Relaxed structures from a DFT study of ClF3 adsorbed on bare anatase TiO2(101)

They can include metastable forms and reference structures, such as a clean host or a free molecule. Learned potentials proposed many of the starting structures, and made any amorphous part.

A slab (ClF3O96Ti48), relaxed in r2SCAN+rVV10 with the first 36 atoms held:
148
Lattice="11.3252 0 0 0 10.2475 0 0 0 34" pbc="T T F"
O 3.773 1.525 5
O 7.548 1.525 5
O 11.323 1.525 5
O 1.885 6.649 5
O 5.661 6.649 5
O 9.436 6.649 5
O 1.886 3.627 5.66
O 5.661 3.627 5.66
O 9.436 3.627 5.66
O 3.773 8.751 5.66
O 7.548 8.751 5.66
O 11.323 8.751 5.66
Ti 3.774 3.12 5.878
Ti 7.549 3.12 5.878
Ti 11.324 3.12 5.878
Ti 1.886 8.243 5.878
Ti 5.661 8.243 5.878
Ti 9.436 8.243 5.878
Ti 3.773 0.345 6.408
Ti 7.548 0.345 6.408
Ti 11.323 0.345 6.408
O 3.773 5.083 6.402
O 7.548 5.083 6.402
O 11.323 5.083 6.402
Ti 1.885 5.469 6.408
Ti 5.66 5.469 6.408
Ti 9.435 5.469 6.408
O 1.886 10.207 6.402
O 5.661 10.207 6.402
O 9.436 10.207 6.402
O 3.773 2.171 7.378
O 7.549 2.171 7.378
O 11.324 2.171 7.378
O 1.886 7.295 7.378
O 5.661 7.295 7.378
O 9.436 7.295 7.378
O 1.886 5.042 8.448
O 5.66 5.044 8.45
O 9.436 5.044 8.45
O 3.775 10.162 8.453
O 7.548 10.158 8.467
O 11.322 10.162 8.452
Ti 7.545 1.639 9.316
Ti 0 1.67 9.32
Ti 3.776 1.669 9.321
Ti 1.887 6.797 9.319
Ti 5.662 6.796 9.32
Ti 9.433 6.804 9.309
O 1.886 2.068 9.368
O 5.663 2.065 9.372
O 9.434 2.066 9.37
O 3.774 7.196 9.372
O 7.549 7.195 9.377
O 11.322 7.195 9.37
O 3.775 3.565 9.936
O 7.548 3.566 9.931
O 11.322 3.564 9.937
O 1.885 8.689 9.949
Ti 1.887 3.949 9.984
Ti 5.669 3.947 9.987
Ti 9.427 3.937 9.978
O 5.661 8.688 9.956
O 9.436 8.687 9.953
Ti 3.775 9.077 9.997
Ti 11.324 9.077 9.994
Ti 7.547 9.062 10.054
O 3.771 0.611 10.845
O 11.323 0.611 10.844
O 1.884 5.734 10.839
O 5.668 5.737 10.844
O 9.427 5.738 10.843
O 7.55 0.611 10.857
O 5.668 3.535 11.949
O 1.887 3.534 11.951
O 9.431 3.535 11.951
O 7.549 8.648 12.007
O 3.781 8.657 11.967
O 11.317 8.657 11.964
Ti 7.54 0.144 12.818
Ti 0.007 0.195 12.814
Ti 3.776 0.195 12.816
Ti 1.886 5.323 12.801
Ti 5.66 5.326 12.802
Ti 9.428 5.355 12.757
O 1.887 0.576 12.861
O 5.663 0.575 12.86
O 9.433 0.577 12.865
O 3.773 5.711 12.856
O 7.549 5.707 12.894
O 11.319 5.713 12.854
O 0 2.074 13.421
O 3.773 2.075 13.423
O 7.55 2.076 13.44
Ti 9.425 2.447 13.449
O 1.886 7.204 13.418
Ti 1.888 2.48 13.477
Ti 5.671 2.471 13.47
O 5.659 7.192 13.47
O 9.436 7.193 13.472
Ti 0.002 7.602 13.49
Ti 3.773 7.601 13.495
Ti 7.542 7.563 13.657
O 1.879 4.233 14.337
O 5.645 4.229 14.332
O 9.444 4.237 14.329
O 3.775 9.362 14.358
O 7.539 9.374 14.389
O 11.319 9.364 14.355
O 1.881 1.986 15.429
O 5.652 1.989 15.414
O 9.464 2.002 15.435
O 0.056 7.129 15.432
O 3.737 7.123 15.438
O 7.538 7.138 15.536
Ti 9.389 3.958 16.221
O 7.539 4.238 16.331
Ti 1.87 3.814 16.384
Ti 5.641 3.846 16.353
O 3.759 4.218 16.357
O 11.324 4.211 16.367
Ti 0.011 8.948 16.399
Ti 7.52 8.898 16.407
Ti 3.774 8.95 16.403
O 1.877 9.341 16.405
O 5.656 9.337 16.417
O 9.428 9.366 16.387
Ti 9.423 0.996 16.88
Ti 1.886 1.051 16.937
Ti 5.664 1.066 16.925
Ti 0.024 6.171 16.927
Ti 3.755 6.172 16.939
O 9.466 5.692 17.044
O 3.769 0.551 17.146
O 7.55 0.579 17.149
O 5.62 5.678 17.131
O 11.308 0.554 17.161
O 1.883 5.648 17.183
Ti 7.513 6.133 17.289
O 1.876 2.65 17.803
O 5.658 2.674 17.776
O 9.37 2.711 17.823
O 3.762 7.779 17.808
O 11.306 7.775 17.802
O 7.537 7.837 17.895
F 7.658 5.256 18.907
Cl 8.432 3.025 19.392
F 8.895 1.5 19.804
F 7.637 3.112 20.9

A slab (ClF3O96Ti48), relaxed in r2SCAN+rVV10 with the first 36 atoms held:
148
Lattice="11.3252 0 0 0 10.2475 0 0 0 34" pbc="T T F"
O 3.773 1.525 5
O 7.548 1.525 5
O 11.323 1.525 5
O 1.885 6.649 5
O 5.661 6.649 5
O 9.436 6.649 5
O 1.886 3.627 5.66
O 5.661 3.627 5.66
O 9.436 3.627 5.66
O 3.773 8.751 5.66
O 7.548 8.751 5.66
O 11.323 8.751 5.66
Ti 3.774 3.12 5.878
Ti 7.549 3.12 5.878
Ti 11.324 3.12 5.878
Ti 1.886 8.243 5.878
Ti 5.661 8.243 5.878
Ti 9.436 8.243 5.878
Ti 3.773 0.345 6.408
Ti 7.548 0.345 6.408
Ti 11.323 0.345 6.408
O 3.773 5.083 6.402
O 7.548 5.083 6.402
O 11.323 5.083 6.402
Ti 1.885 5.469 6.408
Ti 5.66 5.469 6.408
Ti 9.435 5.469 6.408
O 1.886 10.207 6.402
O 5.661 10.207 6.402
O 9.436 10.207 6.402
O 3.773 2.171 7.378
O 7.549 2.171 7.378
O 11.324 2.171 7.378
O 1.886 7.295 7.378
O 5.661 7.295 7.378
O 9.436 7.295 7.378
O 3.773 10.166 8.449
O 7.548 10.166 8.449
O 11.323 10.167 8.449
O 1.885 5.036 8.458
O 5.661 5.039 8.452
O 9.436 5.036 8.458
Ti 3.773 1.673 9.319
Ti 7.549 1.673 9.319
Ti 11.323 1.674 9.319
Ti 1.886 6.785 9.32
Ti 5.661 6.794 9.321
Ti 9.435 6.784 9.32
O 1.885 2.072 9.371
O 5.661 2.073 9.369
O 9.436 2.072 9.371
O 3.772 7.191 9.371
O 7.549 7.191 9.371
O 11.323 7.19 9.371
O 1.885 8.689 9.935
O 5.661 8.689 9.937
O 9.436 8.689 9.935
O 3.773 3.565 9.952
O 7.549 3.565 9.952
O 11.323 3.563 9.955
Ti 1.886 3.947 10.01
Ti 9.436 3.947 10.011
Ti 5.661 3.952 9.993
Ti 3.771 9.074 9.986
Ti 7.551 9.074 9.986
Ti 11.323 9.072 9.982
O 3.77 0.612 10.841
O 7.551 0.612 10.841
O 11.323 0.613 10.842
O 1.886 5.73 10.849
O 5.661 5.735 10.844
O 9.435 5.73 10.849
O 11.323 8.658 11.945
O 1.882 3.521 11.984
O 5.66 3.532 11.963
O 9.439 3.521 11.985
O 3.772 8.658 11.952
O 7.549 8.658 11.952
Ti 3.77 0.201 12.805
Ti 7.55 0.201 12.805
Ti 11.323 0.206 12.797
Ti 1.886 5.301 12.814
Ti 5.66 5.32 12.813
Ti 9.434 5.301 12.815
O 1.884 0.588 12.862
O 5.66 0.59 12.851
O 9.436 0.588 12.863
O 3.771 5.7 12.862
O 7.549 5.7 12.862
O 11.323 5.697 12.862
O 1.884 7.197 13.425
O 5.66 7.198 13.429
O 9.436 7.197 13.425
O 3.771 2.071 13.458
O 7.549 2.071 13.458
O 11.323 2.064 13.481
Ti 1.886 2.466 13.543
Ti 5.66 2.476 13.487
Ti 9.435 2.466 13.543
Ti 3.769 7.598 13.472
Ti 7.552 7.598 13.472
Ti 11.323 7.592 13.455
O 3.772 9.357 14.337
O 7.548 9.357 14.337
O 11.323 9.353 14.33
O 1.883 4.234 14.365
O 5.66 4.239 14.35
O 9.437 4.234 14.365
O 5.66 2 15.429
O 3.766 7.12 15.424
O 7.554 7.121 15.424
O 11.322 7.122 15.417
O 1.893 1.982 15.495
O 9.427 1.982 15.496
Ti 11.322 8.932 16.326
Ti 1.883 3.829 16.399
Ti 5.66 3.84 16.39
Ti 9.436 3.829 16.399
O 3.774 4.23 16.386
O 7.545 4.23 16.386
O 11.322 4.222 16.401
Ti 3.766 8.946 16.37
Ti 7.553 8.946 16.369
O 5.66 9.333 16.37
O 1.87 9.385 16.368
O 9.45 9.386 16.368
Ti 5.66 1.06 16.929
Ti 3.768 6.179 16.931
Ti 7.551 6.179 16.931
Ti 11.322 6.177 16.929
Ti 1.976 1.065 17.063
Ti 9.344 1.064 17.065
O 1.882 5.686 17.149
O 9.438 5.686 17.148
O 3.804 0.548 17.154
O 7.515 0.548 17.154
O 5.66 5.682 17.152
O 11.323 0.564 17.284
O 1.907 2.713 17.84
O 5.66 2.66 17.797
O 9.413 2.714 17.841
O 3.758 7.79 17.787
O 7.562 7.791 17.787
O 11.322 7.796 17.771
F 1.835 0.273 19.092
F 9.483 0.275 19.09
Cl 11.323 0.262 19.29
F -0.001 0.031 20.956

A slab (ClF3O96Ti48), relaxed in r2SCAN+rVV10 with the first 36 atoms held:
148
Lattice="11.3252 0 0 0 10.2475 0 0 0 34" pbc="T T F"
O 3.773 1.525 5
O 7.548 1.525 5
O 11.323 1.525 5
O 1.885 6.649 5
O 5.661 6.649 5
O 9.436 6.649 5
O 1.886 3.627 5.66
O 5.661 3.627 5.66
O 9.436 3.627 5.66
O 3.773 8.751 5.66
O 7.548 8.751 5.66
O 11.323 8.751 5.66
Ti 3.774 3.12 5.878
Ti 7.549 3.12 5.878
Ti 11.324 3.12 5.878
Ti 1.886 8.243 5.878
Ti 5.661 8.243 5.878
Ti 9.436 8.243 5.878
Ti 3.773 0.345 6.408
Ti 7.548 0.345 6.408
Ti 11.323 0.345 6.408
O 3.773 5.083 6.402
O 7.548 5.083 6.402
O 11.323 5.083 6.402
Ti 1.885 5.469 6.408
Ti 5.66 5.469 6.408
Ti 9.435 5.469 6.408
O 1.886 10.207 6.402
O 5.661 10.207 6.402
O 9.436 10.207 6.402
O 3.773 2.171 7.378
O 7.549 2.171 7.378
O 11.324 2.171 7.378
O 1.886 7.295 7.378
O 5.661 7.295 7.378
O 9.436 7.295 7.378
O 1.885 5.041 8.45
O 5.661 5.041 8.451
O 9.435 5.041 8.451
O 3.773 10.163 8.453
O 7.548 10.163 8.452
O 11.323 10.163 8.452
Ti 3.774 1.667 9.321
Ti 7.548 1.669 9.322
Ti 11.322 1.668 9.321
Ti 1.886 6.794 9.321
Ti 5.661 6.793 9.322
Ti 9.435 6.793 9.322
O 1.886 2.068 9.371
O 5.66 2.069 9.371
O 9.436 2.069 9.371
O 3.773 7.193 9.37
O 7.548 7.194 9.371
O 11.323 7.194 9.37
O 3.773 3.565 9.941
O 7.548 3.565 9.942
O 11.323 3.565 9.941
O 1.886 8.688 9.945
O 5.66 8.688 9.946
O 9.435 8.688 9.945
Ti 1.886 3.949 9.988
Ti 5.66 3.951 9.991
Ti 9.435 3.951 9.99
Ti 3.773 9.074 9.995
Ti 7.548 9.075 9.992
Ti 11.323 9.075 9.992
O 3.774 0.607 10.845
O 7.548 0.608 10.845
O 11.322 0.608 10.845
O 1.886 5.733 10.844
O 5.66 5.733 10.845
O 9.436 5.732 10.844
O 1.886 3.527 11.955
O 5.66 3.527 11.959
O 9.435 3.528 11.959
O 3.773 8.647 11.966
O 11.324 8.649 11.962
O 7.547 8.65 11.963
Ti 3.774 0.181 12.814
Ti 7.547 0.185 12.815
Ti 11.321 0.184 12.814
Ti 1.885 5.313 12.807
Ti 5.66 5.311 12.813
Ti 9.435 5.311 12.813
O 1.885 0.57 12.858
O 5.66 0.571 12.862
O 9.435 0.572 12.862
O 3.772 5.697 12.863
O 7.548 5.698 12.86
O 11.323 5.698 12.86
O 3.773 2.066 13.432
O 7.547 2.067 13.436
O 11.322 2.066 13.433
O 1.885 7.188 13.445
O 5.66 7.189 13.444
O 9.435 7.191 13.438
Ti 1.886 2.463 13.474
Ti 5.66 2.468 13.483
Ti 9.435 2.468 13.483
Ti 3.773 7.59 13.498
Ti 7.548 7.592 13.488
Ti 11.322 7.591 13.489
O 1.883 4.218 14.344
O 5.662 4.221 14.349
O 9.435 4.222 14.35
O 3.773 9.346 14.355
O 7.547 9.346 14.354
O 11.323 9.346 14.353
O 1.887 1.967 15.421
O 5.658 1.972 15.43
O 9.434 1.972 15.431
O 3.776 7.093 15.447
O 7.552 7.096 15.434
O 11.316 7.097 15.436
Ti 1.883 3.807 16.365
Ti 5.659 3.805 16.392
Ti 9.435 3.802 16.394
O 3.773 4.194 16.382
O 7.549 4.195 16.385
O 11.32 4.194 16.382
Ti 3.773 8.925 16.4
Ti 7.546 8.927 16.399
Ti 11.324 8.927 16.398
O 1.885 9.318 16.391
O 5.66 9.318 16.394
O 9.435 9.317 16.393
Ti 1.887 1.029 16.927
Ti 5.658 1.029 16.934
Ti 9.435 1.026 16.931
Ti 7.55 6.149 16.935
Ti 11.321 6.152 16.939
Ti 3.771 6.149 16.959
O 1.881 5.639 17.134
O 3.772 0.526 17.155
O 7.548 0.522 17.157
O 11.324 0.523 17.156
O 5.664 5.646 17.158
O 9.435 5.642 17.165
O 1.879 2.637 17.791
O 5.663 2.632 17.802
O 9.438 2.627 17.805
O -0.001 7.754 17.807
O 3.772 7.761 17.813
O 7.547 7.751 17.807
F 3.883 5.162 19.33
F 1.819 5.937 20.055
Cl 2.673 4.457 20.2
F 3.648 3.071 20.265

A slab (ClF3O96Ti48), relaxed in r2SCAN+rVV10 with the first 36 atoms held:
148
Lattice="11.3252 0 0 0 10.2475 0 0 0 34" pbc="T T F"
O 3.773 1.525 5
O 7.548 1.525 5
O 11.323 1.525 5
O 1.885 6.649 5
O 5.661 6.649 5
O 9.436 6.649 5
O 1.886 3.627 5.66
O 5.661 3.627 5.66
O 9.436 3.627 5.66
O 3.773 8.751 5.66
O 7.548 8.751 5.66
O 11.323 8.751 5.66
Ti 3.774 3.12 5.878
Ti 7.549 3.12 5.878
Ti 11.324 3.12 5.878
Ti 1.886 8.243 5.878
Ti 5.661 8.243 5.878
Ti 9.436 8.243 5.878
Ti 3.773 0.345 6.408
Ti 7.548 0.345 6.408
Ti 11.323 0.345 6.408
O 3.773 5.083 6.402
O 7.548 5.083 6.402
O 11.323 5.083 6.402
Ti 1.885 5.469 6.408
Ti 5.66 5.469 6.408
Ti 9.435 5.469 6.408
O 1.886 10.207 6.402
O 5.661 10.207 6.402
O 9.436 10.207 6.402
O 3.773 2.171 7.378
O 7.549 2.171 7.378
O 11.324 2.171 7.378
O 1.886 7.295 7.378
O 5.661 7.295 7.378
O 9.436 7.295 7.378
O 11.323 10.166 8.448
O 1.888 5.039 8.451
O 5.661 5.034 8.465
O 9.434 5.039 8.452
O 3.773 10.167 8.453
O 7.548 10.167 8.451
Ti -0.001 1.672 9.319
Ti 3.773 1.67 9.32
Ti 7.55 1.671 9.32
Ti 1.886 6.795 9.32
Ti 5.66 6.777 9.309
Ti 9.434 6.794 9.32
O 1.887 2.072 9.37
O 5.662 2.072 9.373
O 9.436 2.072 9.37
O 3.776 7.19 9.373
O 7.544 7.19 9.372
O 11.323 7.193 9.368
O -0.001 3.566 9.949
O 1.887 8.689 9.937
O 5.66 8.689 9.934
O 9.434 8.689 9.936
O 3.775 3.564 9.953
O 7.548 3.564 9.955
Ti 5.661 3.933 10.032
Ti 1.887 3.952 9.994
Ti 9.436 3.953 9.995
Ti 3.778 9.072 9.993
Ti 7.542 9.072 9.989
Ti 11.323 9.073 9.986
O -0.001 0.611 10.838
O 3.785 0.616 10.847
O 7.539 0.615 10.845
O 1.883 5.735 10.842
O 9.435 5.736 10.843
O 5.658 5.73 10.852
O 1.9 3.534 11.962
O 5.662 3.52 12.012
O 9.429 3.536 11.964
O 3.776 8.662 11.954
O 7.543 8.661 11.951
O 11.322 8.659 11.951
Ti 0 0.198 12.803
Ti 3.772 0.203 12.808
Ti 7.556 0.202 12.805
Ti 1.882 5.323 12.81
Ti 5.657 5.301 12.777
Ti 9.433 5.322 12.813
O 1.89 0.59 12.854
O 5.663 0.593 12.897
O 9.436 0.587 12.856
O 3.774 5.702 12.86
O 7.541 5.701 12.858
O 11.32 5.703 12.858
O 11.324 2.082 13.411
O 1.883 7.201 13.421
O 5.658 7.202 13.428
O 9.433 7.201 13.422
O 3.776 2.067 13.495
O 7.553 2.07 13.473
Ti 1.885 2.481 13.49
Ti 9.441 2.482 13.492
Ti 3.778 7.594 13.477
Ti 7.537 7.595 13.471
Ti 11.321 7.603 13.479
Ti 5.667 2.431 13.616
O 1.879 4.242 14.348
O -0.001 9.358 14.336
O 3.771 9.355 14.336
O 7.552 9.353 14.334
O 9.426 4.242 14.354
O 5.654 4.265 14.381
O 1.821 2.006 15.429
O 9.485 2.002 15.433
O 3.752 7.121 15.422
O 7.559 7.117 15.416
O 11.321 7.11 15.429
O 5.702 2.056 15.563
Ti 5.634 3.884 16.279
Ti 1.874 3.837 16.39
Ti 9.421 3.831 16.398
O 3.76 4.245 16.362
O 7.539 4.224 16.406
O 11.317 4.22 16.395
Ti 11.324 8.933 16.388
Ti 3.742 8.972 16.357
Ti 7.583 8.959 16.356
O 1.87 9.332 16.354
O 9.449 9.333 16.352
O 5.664 9.39 16.368
Ti 1.869 1.056 16.926
Ti 9.463 1.054 16.934
Ti 3.761 6.2 16.941
Ti 7.544 6.19 16.93
Ti 11.317 6.169 16.937
O 3.729 0.563 17.067
O 7.595 0.554 17.098
O 5.654 5.707 17.111
O -0.001 0.523 17.183
Ti 5.681 0.901 17.156
O 1.877 5.674 17.165
O 9.431 5.672 17.158
O 1.912 2.659 17.799
O 9.426 2.654 17.805
O 3.765 7.812 17.782
O 7.555 7.801 17.778
O 11.318 7.775 17.802
O 5.559 2.782 17.9
F 5.624 0.494 18.94
F 4.453 4.342 19.372
Cl 4.827 2.754 19.549
F 4.099 2.853 21.111

A slab (ClF3O96Ti48), relaxed in r2SCAN+rVV10 with the first 36 atoms held:
148
Lattice="11.3252 0 0 0 10.2475 0 0 0 34" pbc="T T F"
O 3.773 1.525 5
O 7.548 1.525 5
O 11.323 1.525 5
O 1.885 6.649 5
O 5.661 6.649 5
O 9.436 6.649 5
O 1.886 3.627 5.66
O 5.661 3.627 5.66
O 9.436 3.627 5.66
O 3.773 8.751 5.66
O 7.548 8.751 5.66
O 11.323 8.751 5.66
Ti 3.774 3.12 5.878
Ti 7.549 3.12 5.878
Ti 11.324 3.12 5.878
Ti 1.886 8.243 5.878
Ti 5.661 8.243 5.878
Ti 9.436 8.243 5.878
Ti 3.773 0.345 6.408
Ti 7.548 0.345 6.408
Ti 11.323 0.345 6.408
O 3.773 5.083 6.402
O 7.548 5.083 6.402
O 11.323 5.083 6.402
Ti 1.885 5.469 6.408
Ti 5.66 5.469 6.408
Ti 9.435 5.469 6.408
O 1.886 10.207 6.402
O 5.661 10.207 6.402
O 9.436 10.207 6.402
O 3.773 2.171 7.378
O 7.549 2.171 7.378
O 11.324 2.171 7.378
O 1.886 7.295 7.378
O 5.661 7.295 7.378
O 9.436 7.295 7.378
O 7.549 10.166 8.448
O 1.885 5.034 8.467
O 5.66 5.038 8.451
O 9.438 5.038 8.453
O 3.774 10.168 8.45
O 11.323 10.168 8.45
Ti -0.001 1.672 9.319
Ti 3.77 1.681 9.309
Ti 7.549 1.673 9.319
Ti 1.882 6.763 9.316
Ti 5.663 6.794 9.321
Ti 9.438 6.793 9.322
O 1.887 2.071 9.377
O 5.659 2.072 9.37
O 9.436 2.072 9.372
O 0 7.189 9.372
O 3.772 7.19 9.369
O 7.549 7.192 9.368
O 7.548 3.566 9.949
O 1.886 8.69 9.931
O 5.66 8.688 9.937
O 9.437 8.688 9.937
O 3.773 3.564 9.953
O 11.324 3.564 9.955
Ti 5.661 3.953 9.994
Ti 9.437 3.953 9.997
Ti 0.006 9.071 9.987
Ti 3.764 9.06 9.978
Ti 7.55 9.073 9.984
Ti 1.884 3.938 10.054
O 0.006 0.613 10.844
O 3.764 0.615 10.843
O 7.546 0.611 10.839
O 5.66 5.735 10.844
O 9.434 5.735 10.845
O 1.887 5.734 10.857
O 0.006 8.659 11.949
O 1.887 3.524 12.007
O 5.654 3.534 11.964
O 9.444 3.534 11.967
O 3.768 8.659 11.951
O 7.55 8.658 11.951
Ti 3.766 0.232 12.756
Ti 7.549 0.199 12.801
Ti 11.323 0.202 12.802
Ti 1.877 5.268 12.818
Ti 5.67 5.319 12.814
Ti 9.439 5.318 12.817
O 1.887 0.583 12.894
O 5.656 0.59 12.854
O 9.435 0.588 12.856
O 0 5.699 12.86
O 3.771 5.701 12.865
O 7.549 5.699 12.861
O 7.548 2.08 13.418
O 1.888 7.2 13.439
O 5.662 7.198 13.421
O 9.435 7.198 13.423
Ti 3.762 7.571 13.449
O 3.774 2.069 13.472
O 11.322 2.069 13.47
Ti 5.664 2.479 13.49
Ti 9.435 2.478 13.495
Ti 0.009 7.595 13.47
Ti 7.551 7.603 13.477
Ti 1.88 2.44 13.658
O 3.782 9.361 14.329
O 7.542 9.357 14.337
O 11.307 9.352 14.332
O 5.657 4.24 14.355
O 9.437 4.239 14.358
O 1.877 4.25 14.39
O 5.719 2.005 15.432
O 9.399 1.999 15.438
O 3.801 7.126 15.435
O 7.544 7.11 15.429
O 11.315 7.113 15.414
O 1.876 2.014 15.536
Ti 3.726 9.083 16.221
O 1.877 9.362 16.33
Ti 1.857 3.774 16.407
Ti 5.674 3.824 16.399
Ti 9.437 3.826 16.403
O 3.766 4.242 16.387
O 7.54 4.218 16.405
O 11.319 4.213 16.417
Ti 7.533 8.938 16.384
Ti 11.304 8.97 16.353
O 5.661 9.335 16.367
O 9.421 9.342 16.357
Ti 5.686 1.048 16.927
Ti 9.418 1.049 16.939
Ti 3.76 6.12 16.88
Ti 0.001 6.19 16.925
Ti 7.549 6.175 16.937
O 3.804 0.568 17.044
O 11.283 0.554 17.131
O 9.431 5.675 17.146
O 7.545 0.525 17.184
O 1.887 5.702 17.15
O 5.646 5.678 17.161
Ti 1.851 1.009 17.289
O 5.644 2.652 17.802
O 9.425 2.655 17.808
O 3.707 7.835 17.823
O 7.538 7.774 17.803
O 11.321 7.798 17.776
O 1.875 2.713 17.895
F 1.996 0.132 18.906
Cl 2.777 8.149 19.396
F 3.245 6.626 19.809
F 1.989 8.241 20.907
